Relaxed point defects in Nd3S2Br5 (Pnma)

Each is one defect in a periodic cell, named by the atoms that it adds and removes. Nearby atoms may have rearranged, and its site needn't be the most stable one. Unless it was free, the lattice is the bulk crystal's, which may come from another functional.

Nb in place of one Nd atom (Br40NbNd23S16, charge +2), relaxed in r2SCAN+rVV10:
80
Lattice="-7.2172 0 6.8323 -7.2172 0 -6.8323 0 -22.4695 0" pbc="T T T"
Nb -6.777 -16.841 -6.208
Br -7.092 -8.631 -5.827
Br -7.093 -2.604 -5.829
S -8.252 -18.412 -4.873
S -8.254 -15.284 -4.86
Br -8.625 -21.892 -4.542
Br -8.625 -11.804 -4.534
Br -8.432 -5.619 -4.33
Nd -6.376 -20.216 -3.748
Nd -10.447 -16.855 -3.729
Nd -6.373 -13.474 -3.747
Nd -8.098 -8.891 -3.058
Nd -11.171 -5.618 -3.054
Nd -8.101 -2.34 -3.061
Nd -3.954 -5.618 -3.047
Br -3.733 -19.718 -2.512
Br -3.732 -13.986 -2.503
Br -10.951 -19.693 -2.398
Br -5.922 -16.861 -2.398
Br -10.945 -14.012 -2.392
Br -5.932 -10.804 -2.338
Br -5.933 -0.426 -2.347
S -6.021 -7.326 -2.101
S -6.022 -3.908 -2.106
S -9.625 -7.32 -1.332
S -2.404 -7.32 -1.333
S -9.627 -3.912 -1.335
S -2.405 -3.916 -1.336
Br -2.339 -10.808 -1.169
Br -9.551 -0.398 -1.155
Br -2.338 -0.43 -1.178
Br -9.543 -10.834 -1.146
Br -7.332 -19.773 -0.981
Br -7.333 -13.937 -0.985
Br -9.607 -16.857 -0.816
Br -2.115 -16.848 -0.812
Nd -11.689 -8.89 -0.37
Nd -4.471 -8.892 -0.376
Nd -7.543 -5.614 -0.38
Nd -11.691 -2.339 -0.376
Nd -4.471 -2.337 -0.387
Nd -9.924 -20.162 0.345
Nd -2.73 -20.146 0.271
Nd -2.733 -13.557 0.282
Nd -9.917 -13.533 0.35
Nd -6.854 -16.852 0.454
Br -12.05 -5.62 0.903
Br -4.812 -5.623 0.888
Br -4.921 -21.993 1.016
Br -4.925 -11.713 1.027
Br -7.081 -8.561 1.001
Br -7.078 -2.672 0.992
Br -12.164 -21.904 1.087
Br -12.151 -11.788 1.096
S -12.258 -18.424 1.269
S -12.252 -15.269 1.276
S -4.781 -18.536 1.432
S -4.781 -15.168 1.44
S -8.417 -18.56 2.131
S -8.415 -15.141 2.134
Br -8.56 -22.043 2.222
Br -8.556 -11.661 2.237
Br -10.71 -8.583 2.404
Br -3.479 -8.58 2.396
Br -3.478 -2.659 2.386
Br -10.717 -2.646 2.399
Br -8.444 -5.61 2.5
Nd -6.351 -20.302 3.014
Nd -6.348 -13.407 3.026
Nd -10.467 -16.851 3.071
Nd -8.092 -8.887 3.77
Nd -8.094 -2.355 3.76
Br -5.865 -10.76 4.477
Br -5.866 -0.48 4.462
S -6.018 -7.317 4.748
S -6.018 -3.919 4.746
Br -6.002 -16.852 5.008
Br -7.383 -19.959 5.741
Br -7.381 -13.749 5.759
Nd -7.554 -5.617 6.455

Nb in place of one Nd atom (Br40NbNd23S16, atomic moments summing to 1.7 μB), relaxed in r2SCAN+rVV10:
80
Lattice="-7.2172 0 6.8323 -7.2172 0 -6.8323 0 -22.4695 0" pbc="T T T"
Nb -6.893 -16.634 -6.32
Br -7.082 -8.59 -5.818
Br -7.081 -2.644 -5.822
S -8.301 -18.377 -4.897
S -8.355 -15.217 -4.728
Br -8.546 -21.926 -4.583
Br -8.531 -11.725 -4.532
Br -8.447 -5.634 -4.347
Nd -6.379 -20.06 -3.832
Nd -6.342 -13.57 -3.751
Nd -8.1 -2.278 -3.051
Nd -8.092 -8.936 -3.043
Nd -11.174 -5.62 -3.048
Nd -3.958 -5.619 -3.042
Br -10.895 -19.79 -2.487
Br -3.758 -19.743 -2.476
Br -5.966 -16.835 -2.428
Br -3.719 -13.959 -2.376
Br -10.921 -13.94 -2.405
Br -5.905 -10.805 -2.286
Br -5.92 -0.416 -2.333
S -6.021 -7.333 -2.091
S -6.03 -3.904 -2.111
S -9.626 -7.324 -1.337
S -2.41 -7.337 -1.34
S -9.632 -3.907 -1.349
S -2.416 -3.915 -1.346
Br -9.537 -0.424 -1.151
Br -2.31 -0.442 -1.178
Br -9.524 -10.805 -1.119
Br -2.295 -10.824 -1.115
Br -7.386 -19.769 -1.022
Br -7.365 -13.922 -0.973
Br -9.604 -16.86 -0.858
Br -2.195 -16.886 -0.862
Nd -11.69 -8.926 -0.367
Nd -4.476 -8.937 -0.368
Nd -7.551 -5.61 -0.397
Nd -11.697 -2.297 -0.396
Nd -4.481 -2.279 -0.411
Nd -2.687 -20.067 0.3
Nd -10.036 -20.033 0.341
Nd -6.888 -16.858 0.424
Nd -9.981 -13.593 0.394
Nd -2.728 -13.598 0.402
Br -12.056 -5.631 0.901
Br -4.83 -5.644 0.899
Br -4.882 -21.978 1.049
Br -7.082 -8.574 1.016
Br -7.07 -2.676 0.996
Br -12.147 -21.945 1.102
Br -4.913 -11.719 1.129
S -12.183 -18.395 1.248
Br -12.124 -11.705 1.151
S -4.807 -18.533 1.348
S -12.1 -15.198 1.34
S -4.812 -15.168 1.395
S -8.441 -18.547 2.107
S -8.424 -15.158 2.141
Br -8.544 -22.012 2.213
Br -8.526 -11.704 2.293
Br -10.693 -8.567 2.402
Br -3.478 -8.586 2.407
Br -10.709 -2.667 2.381
Br -3.463 -2.678 2.362
Br -8.453 -5.612 2.484
Nd -6.36 -20.198 3.019
Nd -10.508 -16.859 3.07
Nd -3.292 -16.881 3.093
Nd -6.347 -13.556 3.092
Nd -8.092 -8.949 3.786
Nd -8.102 -2.306 3.759
Br -5.853 -0.492 4.439
Br -5.935 -16.919 4.603
Br -5.914 -10.828 4.567
S -6.022 -7.341 4.737
S -6.027 -3.92 4.737
Br -7.368 -19.997 5.721
Br -7.302 -13.991 5.913
Nd -7.56 -5.62 6.436

Nb in place of one Nd atom (Br40NbNd23S16, charge -2, atomic moments summing to 1.6 μB), loosely relaxed in r2SCAN+rVV10:
80
Lattice="-7.2172 0 6.8323 -7.2172 0 -6.8323 0 -22.4695 0" pbc="T T T"
Br -7.065 -8.531 -5.839
Br -7.063 -2.702 -5.839
Nb -6.601 -16.844 -4.789
Br -8.544 -22.071 -4.604
S -8.469 -18.575 -4.597
S -8.472 -15.12 -4.6
Br -8.545 -11.623 -4.599
Br -8.44 -5.618 -4.357
Nd -6.379 -20.168 -3.853
Nd -6.379 -13.531 -3.857
Nd -8.095 -8.943 -3.066
Nd -11.167 -5.617 -3.058
Nd -3.947 -5.617 -3.056
Nd -8.095 -2.286 -3.069
Br -10.978 -19.813 -2.397
Br -3.769 -19.842 -2.39
Br -10.971 -13.883 -2.39
Br -3.78 -13.878 -2.372
Br -5.903 -10.763 -2.314
Br -5.899 -0.472 -2.325
Br -5.888 -16.869 -2.239
S -6.012 -7.322 -2.107
S -6.011 -3.91 -2.109
S -9.625 -7.313 -1.353
S -2.409 -7.321 -1.357
S -9.626 -3.917 -1.355
S -2.41 -3.914 -1.358
Br -9.504 -10.769 -1.16
Br -2.279 -10.775 -1.167
Br -9.507 -0.46 -1.168
Br -2.268 -0.462 -1.171
Br -7.416 -19.837 -1.025
Br -7.416 -13.883 -1.028
Br -9.595 -16.86 -0.901
Br -2.293 -16.873 -0.865
Nd -4.468 -8.961 -0.395
Nd -11.686 -8.944 -0.407
Nd -7.544 -5.614 -0.415
Nd -11.687 -2.284 -0.41
Nd -4.464 -2.267 -0.401
Nd -2.67 -20.006 0.334
Nd -2.68 -13.674 0.349
Nd -10.033 -20.029 0.399
Nd -10.031 -13.662 0.405
Nd -6.947 -16.849 0.573
Br -12.04 -5.617 0.881
Br -4.825 -5.618 0.882
Br -7.068 -8.543 0.993
Br -7.062 -2.686 0.988
Br -12.123 -22.059 1.066
Br -4.859 -22.001 1.063
Br -4.872 -11.697 1.077
Br -12.119 -11.636 1.075
S -4.836 -18.572 1.281
S -4.836 -15.126 1.281
S -12.047 -18.525 1.38
S -12.042 -15.172 1.38
Br -8.511 -22.04 2.246
S -8.457 -18.582 2.172
S -8.459 -15.119 2.172
Br -8.508 -11.668 2.257
Br -10.689 -8.536 2.374
Br -3.473 -8.526 2.376
Br -10.693 -2.694 2.371
Br -3.471 -2.708 2.37
Br -8.444 -5.611 2.464
Nd -3.345 -16.848 3.02
Nd -6.343 -20.129 3.052
Nd -10.5 -16.852 3.13
Nd -6.342 -13.589 3.071
Nd -8.095 -8.955 3.76
Nd -8.096 -2.284 3.754
Br -6.024 -16.833 4.198
Br -5.863 -10.748 4.468
Br -5.859 -0.49 4.451
S -6.021 -7.318 4.718
S -6.019 -3.915 4.719
Br -7.33 -19.908 5.784
Br -7.341 -13.794 5.801
Nd -7.551 -5.617 6.419

Nb in place of one Nd atom (Br40NbNd23S16, charge -1, atomic moments summing to 2.5 μB), loosely relaxed in r2SCAN+rVV10:
80
Lattice="-7.2172 0 6.8323 -7.2172 0 -6.8323 0 -22.4695 0" pbc="T T T"
Nd -6.97 -16.881 -6.454
Br -7.054 -8.604 -5.848
Br -6.968 -2.726 -5.78
S -8.582 -18.452 -4.775
S -8.495 -15.104 -4.753
Br -8.563 -11.643 -4.56
Br -8.119 -21.739 -4.526
Br -8.378 -5.728 -4.323
Nd -6.402 -13.528 -3.812
Nb -6.535 -19.408 -3.63
Nd -8.075 -8.896 -3.066
Nd -11.083 -5.563 -3.008
Nd -3.889 -5.63 -3.022
Nd -7.913 -2.171 -3.028
Br -6.083 -16.859 -2.505
Br -11.022 -13.838 -2.46
Br -3.939 -19.834 -2.443
Br -11.025 -19.693 -2.364
Br -3.82 -13.939 -2.394
Br -5.911 -10.786 -2.317
S -5.974 -7.329 -2.077
S -5.949 -3.933 -2.077
Br -5.798 -0.464 -2.08
S -9.574 -7.304 -1.318
S -2.358 -7.33 -1.303
S -9.5 -3.86 -1.337
S -2.335 -3.93 -1.317
Br -9.49 -0.362 -1.264
Br -2.313 -10.808 -1.166
Br -9.516 -10.778 -1.139
Br -7.505 -19.731 -1.036
Br -2.474 -16.902 -0.951
Br -7.399 -13.899 -1.032
Br -2.211 -0.461 -1.038
Br -9.711 -16.703 -0.893
Nd -11.661 -8.904 -0.372
Nd -4.442 -8.937 -0.374
Nd -7.491 -5.603 -0.369
Nd -11.582 -2.244 -0.37
Nd -4.417 -2.337 -0.328
Nd -2.74 -20.135 0.331
Nd -10.019 -13.621 0.337
Nd -10.075 -20.252 0.42
Nd -6.986 -16.914 0.405
Nd -2.813 -13.53 0.365
Br -11.976 -5.714 0.914
Br -4.766 -5.611 0.941
Br -7.047 -8.586 0.991
Br -12.162 -11.696 1.084
Br -4.968 -11.664 1.12
Br -6.998 -2.723 1.089
Br -12.025 -22.206 1.166
Br -4.776 -22.052 1.273
S -12.16 -18.61 1.303
S -4.877 -18.557 1.308
S -12.111 -15.161 1.337
S -4.898 -15.143 1.277
S -8.501 -18.616 2.099
S -8.509 -15.187 2.096
Br -8.468 -22.093 2.261
Br -8.57 -11.708 2.265
Br -10.687 -8.619 2.432
Br -3.475 -8.563 2.414
Br -10.588 -2.801 2.399
Br -3.319 -2.66 2.424
Br -8.376 -5.743 2.527
Nd -6.355 -20.175 3.023
Nd -10.582 -16.951 3
Nd -3.379 -16.802 3.028
Nd -6.432 -13.589 3.037
Nd -8.055 -8.891 3.767
Nd -8.035 -2.279 3.844
Br -6.092 -16.759 4.307
Br -5.927 -10.784 4.535
Br -5.877 -0.412 4.577
S -5.96 -7.304 4.731
S -5.941 -3.886 4.772
Br -7.387 -19.759 5.761
Br -7.435 -13.897 5.814
Nd -7.478 -5.615 6.462

Nb in place of one Nd atom (Br40NbNd23S16, charge +1, atomic moments summing to 0.9 μB), relaxed in r2SCAN+rVV10:
80
Lattice="-7.2172 0 6.8323 -7.2172 0 -6.8323 0 -22.4695 0" pbc="T T T"
Nb -6.801 -16.846 -6.234
Br -7.09 -8.605 -5.824
Br -7.09 -2.63 -5.827
S -8.265 -18.428 -4.845
S -8.267 -15.272 -4.839
Br -8.591 -21.934 -4.55
Br -8.591 -11.767 -4.541
Br -8.443 -5.618 -4.34
Nd -6.363 -20.189 -3.759
Nd -6.362 -13.512 -3.756
Nd -10.462 -16.853 -3.723
Nd -8.104 -8.915 -3.054
Nd -11.177 -5.617 -3.054
Nd -3.961 -5.617 -3.052
Nd -8.106 -2.318 -3.058
Br -3.733 -19.734 -2.459
Br -3.735 -13.971 -2.451
Br -10.935 -19.728 -2.418
Br -5.931 -16.854 -2.386
Br -10.932 -13.976 -2.412
Br -5.922 -10.795 -2.327
Br -5.923 -0.438 -2.337
S -6.027 -7.325 -2.105
S -6.027 -3.908 -2.108
S -9.633 -7.32 -1.338
S -2.412 -7.317 -1.342
S -9.634 -3.911 -1.34
S -2.413 -3.918 -1.343
Br -2.328 -10.789 -1.164
Br -9.548 -0.412 -1.157
Br -2.325 -0.446 -1.173
Br -9.546 -10.819 -1.15
Br -7.36 -19.782 -0.984
Br -7.361 -13.926 -0.983
Br -9.593 -16.856 -0.831
Br -2.106 -16.853 -0.83
Nd -11.694 -8.909 -0.377
Nd -4.477 -8.908 -0.384
Nd -7.551 -5.615 -0.393
Nd -11.696 -2.32 -0.383
Nd -4.475 -2.319 -0.393
Nd -2.7 -20.114 0.31
Nd -2.704 -13.586 0.319
Nd -9.972 -20.104 0.363
Nd -9.97 -13.592 0.368
Nd -6.863 -16.852 0.455
Br -12.055 -5.62 0.898
Br -4.827 -5.621 0.889
Br -4.902 -21.986 1.028
Br -4.907 -11.717 1.036
Br -7.082 -8.561 1
Br -7.078 -2.672 0.993
Br -12.153 -21.944 1.088
Br -12.15 -11.753 1.098
S -12.198 -18.441 1.318
S -12.194 -15.256 1.32
S -4.786 -18.534 1.42
S -4.787 -15.17 1.424
S -8.42 -18.555 2.138
S -8.419 -15.146 2.14
Br -8.563 -22.034 2.221
Br -8.56 -11.671 2.236
Br -10.709 -8.57 2.396
Br -3.476 -8.569 2.386
Br -10.714 -2.66 2.391
Br -3.475 -2.668 2.378
Br -8.452 -5.61 2.487
Nd -6.355 -20.27 3.016
Nd -6.353 -13.437 3.026
Nd -10.481 -16.851 3.086
Nd -8.1 -8.905 3.768
Nd -8.102 -2.336 3.76
Br -5.863 -0.489 4.447
Br -5.861 -10.749 4.46
S -6.025 -7.318 4.743
S -6.025 -3.917 4.742
Br -5.997 -16.849 4.9
Br -7.369 -19.977 5.742
Br -7.37 -13.729 5.754
Nd -7.56 -5.617 6.447

Nb in place of one Nd atom (Br40NbNd23S16, charge -4, atomic moments summing to 1.5 μB), loosely relaxed in r2SCAN+rVV10:
80
Lattice="-7.2172 0 6.8323 -7.2172 0 -6.8323 0 -22.4695 0" pbc="T T T"
Nd -6.917 -17.048 -6.278
Br -7.058 -8.651 -5.865
Br -7.008 -2.809 -5.857
Br -8.488 -22.105 -4.615
S -8.541 -18.634 -4.648
S -8.447 -15.179 -4.646
Br -8.53 -11.719 -4.533
Br -8.451 -5.763 -4.424
Nd -6.356 -13.608 -3.763
Nb -6.277 -18.804 -3.627
Nd -8.09 -8.938 -3.086
Nd -8.031 -2.217 -3.124
Nd -3.934 -5.659 -3.039
Nd -11.13 -5.612 -3.039
Br -10.975 -13.822 -2.388
Br -3.758 -13.725 -2.399
Br -11.039 -19.765 -2.313
Br -3.93 -19.721 -2.333
Br -5.894 -10.758 -2.338
Br -5.874 -0.459 -2.284
Br -5.969 -16.549 -2.25
S -6.017 -3.959 -2.161
S -6.021 -7.34 -2.126
S -9.559 -3.895 -1.386
S -9.59 -7.321 -1.344
S -2.411 -7.327 -1.322
S -2.415 -3.956 -1.33
Br -7.456 -19.593 -1.153
Br -2.315 -0.454 -1.197
Br -9.431 -0.438 -1.202
Br -9.489 -10.756 -1.112
Br -2.27 -10.77 -1.068
Br -9.609 -16.668 -0.858
Br -2.38 -16.65 -0.938
Br -7.374 -13.749 -0.945
Nd -4.495 -2.307 -0.479
Nd -11.668 -8.918 -0.385
Nd -4.466 -8.936 -0.398
Nd -7.527 -5.622 -0.427
Nd -11.626 -2.252 -0.414
Nd -9.984 -13.673 0.427
Nd -2.741 -13.681 0.357
Nd -9.955 -20.232 0.45
Nd -2.727 -20.218 0.458
Nd -6.941 -16.908 0.545
Br -12.012 -5.776 0.882
Br -4.83 -5.734 0.903
Br -7.066 -8.623 1.01
Br -7.032 -2.785 1.029
Br -12.076 -22.206 1.074
Br -4.966 -22.071 1.103
Br -12.118 -11.715 1.114
Br -4.899 -11.744 1.117
S -12.024 -18.756 1.211
S -4.823 -18.598 1.357
S -12.083 -15.197 1.354
S -4.845 -15.189 1.369
S -8.406 -18.64 2.181
S -8.469 -15.19 2.184
Br -8.504 -22.134 2.281
Br -8.527 -11.703 2.307
Br -10.633 -2.837 2.337
Br -3.422 -2.777 2.309
Br -10.678 -8.623 2.406
Br -3.474 -8.642 2.392
Br -8.422 -5.722 2.486
Nd -6.347 -20.214 3.045
Nd -10.672 -17.103 2.985
Nd -3.294 -16.891 3.077
Nd -6.388 -13.613 3.09
Nd -8.079 -8.926 3.823
Nd -8.086 -2.369 3.82
Br -5.979 -16.764 4.4
Br -5.868 -10.772 4.513
Br -5.9 -0.47 4.504
S -5.961 -7.345 4.686
S -5.952 -3.907 4.7
Br -7.464 -19.791 5.762
Br -7.342 -13.789 5.867
Nd -7.506 -5.641 6.348

Nb in place of one Nd atom (Br40NbNd23S16, charge -3, atomic moments summing to 1 μB), loosely relaxed in r2SCAN+rVV10:
80
Lattice="-7.2172 0 6.8323 -7.2172 0 -6.8323 0 -22.4695 0" pbc="T T T"
Nd -6.919 -17.023 -6.296
Br -7.075 -8.608 -5.868
Br -7.018 -2.804 -5.833
S -8.445 -15.159 -4.659
Br -8.472 -22.088 -4.583
S -8.532 -18.61 -4.647
Br -8.534 -11.691 -4.551
Br -8.438 -5.738 -4.384
Nd -6.359 -13.596 -3.769
Nb -6.275 -18.796 -3.617
Nd -8.1 -8.929 -3.087
Nd -8.028 -2.171 -3.096
Nd -11.14 -5.584 -3.049
Nd -3.936 -5.632 -3.046
Br -10.986 -13.81 -2.398
Br -3.754 -13.694 -2.416
Br -11.014 -19.756 -2.314
Br -3.92 -19.696 -2.328
Br -5.965 -16.524 -2.264
Br -5.898 -10.737 -2.35
Br -5.857 -0.443 -2.239
S -6.01 -7.329 -2.111
S -6.008 -3.935 -2.134
S -9.616 -7.304 -1.355
S -9.572 -3.88 -1.385
S -2.4 -7.316 -1.336
S -2.398 -3.926 -1.34
Br -2.308 -0.458 -1.159
Br -9.423 -0.426 -1.158
Br -7.445 -19.581 -1.147
Br -9.504 -10.739 -1.134
Br -2.247 -10.735 -1.105
Br -7.376 -13.721 -0.953
Br -9.611 -16.654 -0.859
Br -2.379 -16.622 -0.942
Nd -4.469 -8.96 -0.393
Nd -11.681 -8.925 -0.385
Nd -7.538 -5.609 -0.431
Nd -4.504 -2.287 -0.425
Nd -11.635 -2.219 -0.396
Nd -2.733 -13.682 0.337
Nd -9.988 -13.67 0.413
Nd -9.952 -20.21 0.453
Nd -2.727 -20.196 0.47
Nd -6.938 -16.888 0.532
Br -12.019 -5.746 0.882
Br -4.828 -5.681 0.893
Br -7.071 -8.6 0.978
Br -7.063 -2.758 1.038
Br -12.072 -22.2 1.105
Br -4.958 -22.06 1.139
Br -12.125 -11.695 1.091
Br -4.884 -11.71 1.084
S -12.025 -18.73 1.22
S -12.084 -15.182 1.347
S -4.816 -18.571 1.35
S -4.845 -15.163 1.359
S -8.403 -18.617 2.176
S -8.464 -15.165 2.18
Br -8.505 -22.098 2.33
Br -8.519 -11.667 2.28
Br -10.693 -8.605 2.409
Br -3.491 -8.589 2.388
Br -10.629 -2.815 2.359
Br -3.434 -2.757 2.351
Br -8.427 -5.736 2.476
Nd -10.648 -17.07 2.986
Nd -6.333 -20.158 3.064
Nd -3.293 -16.866 3.075
Nd -6.388 -13.592 3.068
Nd -8.083 -8.928 3.766
Nd -8.082 -2.292 3.808
Br -5.987 -16.788 4.388
Br -5.868 -10.734 4.483
Br -5.893 -0.455 4.524
S -5.997 -7.309 4.71
S -5.992 -3.901 4.728
Br -7.465 -19.785 5.776
Br -7.331 -13.771 5.843
Nd -7.523 -5.619 6.411

Nb in place of one Nd atom (Br40NbNd23S16, charge +2), loosely relaxed in HSE06:
80
Lattice="-7.2172 0 6.8323 -7.2172 0 -6.8323 0 -22.4695 0" pbc="T T T"
Nb -6.773 -16.84 -6.191
Br -7.056 -8.623 -5.8
Br -7.058 -2.613 -5.803
S -8.238 -18.404 -4.887
S -8.241 -15.291 -4.877
Br -8.59 -21.848 -4.569
Br -8.59 -11.848 -4.565
Br -8.461 -5.62 -4.352
Nd -6.367 -20.198 -3.749
Nd -10.437 -16.854 -3.731
Nd -6.366 -13.495 -3.747
Nd -8.101 -8.867 -3.05
Nd -8.103 -2.367 -3.054
Nd -11.178 -5.617 -3.042
Nd -3.961 -5.618 -3.039
Br -3.729 -19.71 -2.499
Br -3.73 -13.999 -2.494
Br -10.962 -19.682 -2.386
Br -5.895 -16.86 -2.376
Br -10.959 -14.024 -2.38
Br -5.975 -10.799 -2.337
Br -5.977 -0.433 -2.345
S -6.024 -7.321 -2.077
S -6.024 -3.912 -2.08
S -9.632 -7.312 -1.353
S -2.411 -7.315 -1.358
S -9.634 -3.919 -1.355
S -2.413 -3.92 -1.36
Br -9.574 -10.812 -1.152
Br -2.362 -10.799 -1.183
Br -9.579 -0.418 -1.163
Br -2.358 -0.434 -1.195
Br -7.355 -19.773 -1.008
Br -7.352 -13.937 -1.008
Br -9.592 -16.857 -0.83
Br -2.096 -16.849 -0.806
Nd -11.687 -8.871 -0.383
Nd -4.469 -8.878 -0.386
Nd -7.551 -5.615 -0.389
Nd -11.69 -2.358 -0.389
Nd -4.467 -2.348 -0.396
Nd -9.912 -20.152 0.336
Nd -2.737 -20.133 0.278
Nd -2.741 -13.569 0.285
Nd -9.907 -13.541 0.339
Nd -6.85 -16.852 0.457
Br -12.075 -5.62 0.921
Br -4.837 -5.622 0.906
Br -4.884 -21.961 1.045
Br -7.054 -8.556 1.024
Br -7.051 -2.678 1.015
Br -12.121 -21.864 1.126
Br -12.117 -11.828 1.135
Br -4.89 -11.744 1.054
S -12.255 -18.407 1.299
S -12.249 -15.284 1.305
S -4.775 -18.529 1.461
S -4.777 -15.176 1.466
S -8.419 -18.556 2.101
S -8.421 -15.144 2.104
Br -8.534 -22.017 2.191
Br -8.529 -11.687 2.204
Br -10.687 -8.574 2.376
Br -3.46 -8.57 2.374
Br -10.692 -2.656 2.37
Br -3.458 -2.668 2.364
Br -8.47 -5.609 2.484
Nd -6.354 -20.295 3.01
Nd -6.352 -13.414 3.022
Nd -10.458 -16.852 3.075
Nd -8.094 -8.865 3.773
Nd -8.097 -2.377 3.764
Br -5.914 -10.744 4.486
Br -5.918 -0.496 4.472
S -6.024 -7.312 4.766
S -6.025 -3.924 4.765
Br -5.979 -16.848 5.068
Br -7.438 -19.98 5.712
Br -7.428 -13.735 5.736
Nd -7.562 -5.617 6.442

Nb in place of one Nd atom (Br40NbNd23S16, charge +1, atomic moments summing to 0.9 μB), relaxed in HSE06:
80
Lattice="-7.2172 0 6.8323 -7.2172 0 -6.8323 0 -22.4695 0" pbc="T T T"
Nb -6.809 -16.845 -6.227
Br -7.058 -8.602 -5.8
Br -7.057 -2.633 -5.803
S -8.253 -18.425 -4.862
S -8.255 -15.275 -4.856
Br -8.548 -21.891 -4.576
Br -8.549 -11.809 -4.569
Br -8.472 -5.618 -4.358
Nd -6.351 -20.163 -3.762
Nd -6.351 -13.537 -3.758
Nd -10.451 -16.854 -3.73
Nd -8.109 -2.342 -3.053
Nd -8.108 -8.892 -3.048
Nd -11.185 -5.617 -3.041
Nd -3.968 -5.618 -3.041
Br -10.949 -19.713 -2.401
Br -3.734 -19.715 -2.444
Br -5.909 -16.854 -2.356
Br -10.946 -13.991 -2.395
Br -3.736 -13.99 -2.436
Br -5.964 -10.789 -2.318
Br -5.964 -0.443 -2.325
S -6.033 -7.322 -2.08
S -6.032 -3.91 -2.083
S -9.637 -7.314 -1.36
S -2.418 -7.313 -1.364
S -9.638 -3.918 -1.362
S -2.418 -3.921 -1.367
Br -9.573 -10.798 -1.159
Br -2.348 -10.782 -1.183
Br -2.344 -0.451 -1.195
Br -9.576 -0.433 -1.17
Br -7.384 -19.783 -1.009
Br -7.386 -13.924 -1.007
Br -9.586 -16.857 -0.845
Br -2.092 -16.853 -0.834
Nd -11.693 -8.888 -0.39
Nd -4.473 -8.894 -0.395
Nd -7.557 -5.615 -0.398
Nd -11.694 -2.34 -0.396
Nd -4.471 -2.334 -0.403
Nd -2.708 -20.098 0.318
Nd -2.711 -13.602 0.326
Nd -9.967 -20.09 0.36
Nd -9.966 -13.607 0.365
Nd -6.863 -16.851 0.459
Br -12.077 -5.62 0.918
Br -4.848 -5.622 0.908
Br -7.056 -8.56 1.021
Br -7.052 -2.672 1.014
Br -4.868 -21.956 1.056
Br -12.117 -21.91 1.123
Br -12.114 -11.788 1.133
Br -4.872 -11.747 1.066
S -12.198 -18.428 1.325
S -12.194 -15.268 1.328
S -4.785 -18.525 1.445
S -4.785 -15.178 1.45
S -8.421 -18.552 2.111
S -8.422 -15.149 2.113
Br -8.528 -22.003 2.195
Br -8.528 -11.699 2.205
Br -10.689 -8.563 2.369
Br -3.461 -8.562 2.364
Br -10.693 -2.668 2.365
Br -3.46 -2.675 2.357
Br -8.477 -5.609 2.473
Nd -6.356 -20.256 3.017
Nd -6.355 -13.452 3.027
Nd -10.483 -16.851 3.073
Nd -8.103 -8.883 3.771
Nd -8.105 -2.358 3.762
Br -5.908 -10.732 4.472
Br -5.91 -0.506 4.461
S -6.033 -7.313 4.762
S -6.032 -3.921 4.761
Br -5.942 -16.849 4.958
Br -7.42 -19.988 5.719
Br -7.418 -13.722 5.732
Nd -7.566 -5.616 6.438

Nb in place of one Nd atom (Br40NbNd23S16, atomic moments summing to 1.7 μB), relaxed in HSE06:
80
Lattice="-7.2172 0 6.8323 -7.2172 0 -6.8323 0 -22.4695 0" pbc="T T T"
Nb -6.893 -16.634 -6.31
Br -7.05 -8.585 -5.792
Br -7.049 -2.654 -5.803
S -8.296 -18.374 -4.912
S -8.356 -15.214 -4.745
Br -8.509 -21.889 -4.598
Br -8.493 -11.752 -4.545
Br -8.477 -5.638 -4.369
Nd -6.364 -20.036 -3.842
Nd -6.337 -13.591 -3.75
Nd -8.102 -2.307 -3.052
Nd -8.094 -8.912 -3.037
Nd -11.18 -5.618 -3.04
Nd -3.964 -5.618 -3.035
Br -10.907 -19.785 -2.466
Br -3.757 -19.729 -2.457
Br -5.952 -16.833 -2.41
Br -3.728 -13.971 -2.357
Br -10.944 -13.944 -2.379
Br -5.943 -10.781 -2.261
Br -5.962 -0.446 -2.311
S -6.025 -7.326 -2.064
S -6.029 -3.91 -2.082
S -9.635 -7.317 -1.358
S -2.417 -7.331 -1.363
S -9.638 -3.915 -1.37
S -2.421 -3.921 -1.369
Br -9.564 -0.45 -1.182
Br -2.334 -0.463 -1.214
Br -7.414 -19.765 -1.051
Br -9.556 -10.78 -1.14
Br -2.334 -10.794 -1.135
Br -7.393 -13.922 -0.994
Br -9.602 -16.861 -0.869
Br -2.175 -16.898 -0.875
Nd -11.689 -8.908 -0.374
Nd -4.475 -8.914 -0.372
Nd -7.56 -5.608 -0.402
Nd -11.694 -2.315 -0.405
Nd -4.474 -2.292 -0.416
Nd -10.03 -20.018 0.348
Nd -2.691 -20.048 0.307
Nd -6.887 -16.857 0.429
Nd -9.98 -13.607 0.401
Nd -2.73 -13.608 0.41
Br -12.079 -5.634 0.919
Br -4.854 -5.649 0.916
Br -7.054 -8.572 1.043
Br -7.043 -2.682 1.014
Br -4.843 -21.956 1.064
Br -12.107 -21.918 1.12
Br -12.09 -11.73 1.178
Br -4.878 -11.738 1.157
S -12.168 -18.384 1.259
S -4.808 -18.528 1.367
S -12.092 -15.197 1.361
S -4.806 -15.17 1.412
S -8.436 -18.543 2.085
S -8.426 -15.159 2.12
Br -8.509 -21.992 2.197
Br -8.49 -11.725 2.278
Br -3.444 -2.688 2.339
Br -10.671 -8.559 2.381
Br -3.459 -8.577 2.386
Br -10.686 -2.677 2.356
Br -8.48 -5.612 2.466
Nd -6.357 -20.187 3.011
Nd -10.507 -16.863 3.059
Nd -3.291 -16.883 3.084
Nd -6.346 -13.576 3.085
Nd -8.092 -8.928 3.794
Nd -8.103 -2.331 3.759
Br -5.897 -0.521 4.462
Br -5.909 -16.911 4.627
Br -5.951 -10.805 4.585
S -6.026 -7.335 4.761
S -6.032 -3.928 4.761
Br -7.42 -20.001 5.68
Br -7.327 -13.996 5.893
Nd -7.567 -5.621 6.429
